Relaxed structures from a DFT study of a free-standing (112) film of 6 cation layers cut from anatase (I41/amd) TiO2; with 1 × (3 O replaced by 2 N) on each face per 29 Å² cell

They can include metastable forms, forms that only their symmetry keeps from distorting, and reference structures, such as a clean host or a free molecule. Many lattices were held, and may come from another functional. Learned potentials proposed many of the starting structures, and made any amorphous part.

A film (4 N, 18 O and 12 Ti atoms), relaxed in r2SCAN+rVV10:
34
Lattice="5.3382 0 0 0 5.4615 0 0 0 27.8" pbc="T T F"
O 1.761 2.463 6.983
Ti 0.849 1.37 8.158
O 1.618 5.182 8.197
Ti 2.43 3.584 8.296
O 4.492 1.398 8.875
O 3.97 4.093 9.284
N 1.475 2.546 9.461
Ti 3.961 0.246 10.41
Ti 5.24 3.094 10.497
N 0.003 4.876 11.235
O 3.967 2.041 11.352
O 2.566 0.056 11.643
O 1.158 2.742 11.974
Ti 1.276 4.514 12.706
Ti 2.647 1.797 12.769
O 1.418 0.728 13.748
O 2.709 3.533 13.673
O 3.968 1.486 14.126
O 5.259 4.291 14.051
Ti 4.03 3.223 15.03
Ti 0.062 0.505 15.092
O 0.18 2.277 15.825
O 4.11 4.963 16.156
O 2.71 2.977 16.446
N 1.335 0.143 16.563
Ti 1.436 1.924 17.302
Ti 2.714 4.771 17.388
N 5.2 2.466 18.339
O 2.704 0.923 18.517
O 2.18 3.616 18.92
Ti 4.245 1.428 19.503
Ti 0.487 3.643 19.641
O 5.055 5.291 19.601
O 4.914 2.549 20.817

A film (4 N, 18 O and 12 Ti atoms), relaxed in r2SCAN+rVV10:
34
Lattice="5.3382 0 0 0 5.4615 0 0 0 26.9" pbc="T T F"
O 2.107 3.993 6.993
Ti 3.024 3.003 8.233
Ti 1.203 5.054 8.244
O 2.738 1.038 8.42
N 4.668 4.091 8.593
O 0.147 1.171 9.074
N 1.965 3.912 9.42
Ti 3.946 0.169 9.776
Ti 0.114 2.912 10.099
O 3.875 2.148 10.685
O 5.217 4.695 11.062
O 2.659 0.109 11.275
O 1.22 2.633 11.577
Ti 2.777 1.733 12.281
Ti 1.327 4.489 12.312
O 2.84 3.547 13.13
O 1.545 0.716 13.388
O 4.214 1.565 13.512
O 0.171 4.195 13.77
Ti 0.108 0.548 14.62
Ti 3.997 3.253 14.587
O 3.889 5.109 15.322
O 5.329 2.173 15.625
O 2.548 3.048 15.838
O 1.206 0.132 16.216
Ti 2.784 4.827 16.8
Ti 1.276 2.109 17.126
N 4.633 3.831 17.48
O 2.817 1.11 17.826
N 1.999 3.65 18.308
O 0.07 1.242 18.48
Ti 3.87 2.689 18.657
Ti 0.355 4.738 18.667
O 4.776 3.749 19.907

A film (4 N, 18 O and 12 Ti atoms), relaxed in r2SCAN+rVV10:
34
Lattice="5.3382 0 0 0 5.4615 0 0 0 27.3" pbc="T T F"
O 2.065 4.072 6.979
Ti 2.987 3.069 8.206
Ti 1.178 5.126 8.242
O 2.696 1.11 8.425
N 4.63 4.142 8.585
O 0.095 1.237 9.055
N 1.944 3.973 9.408
Ti 3.921 0.21 9.777
Ti 0.07 2.96 10.095
O 3.87 2.194 10.746
O 5.192 4.761 11.027
O 2.623 0.161 11.275
O 1.194 2.696 11.566
Ti 2.724 1.796 12.313
Ti 1.324 4.556 12.282
O 2.779 3.59 13.182
O 1.474 0.748 13.355
O 4.066 1.515 13.626
O 0.031 4.294 13.675
Ti 4.064 3.291 14.593
Ti 0.079 0.572 14.655
O 0.129 2.277 15.442
O 4.158 4.982 15.718
O 2.611 3.069 15.874
O 1.349 0.229 16.128
Ti 1.459 2.145 17.008
Ti 2.717 4.807 16.953
N 5.102 2.724 17.831
O 2.668 0.961 18.031
N 2.142 3.589 18.349
Ti 4.165 1.701 19.012
O 5.083 0.141 19.056
Ti 0.431 3.892 19.136
O 4.863 2.803 20.321
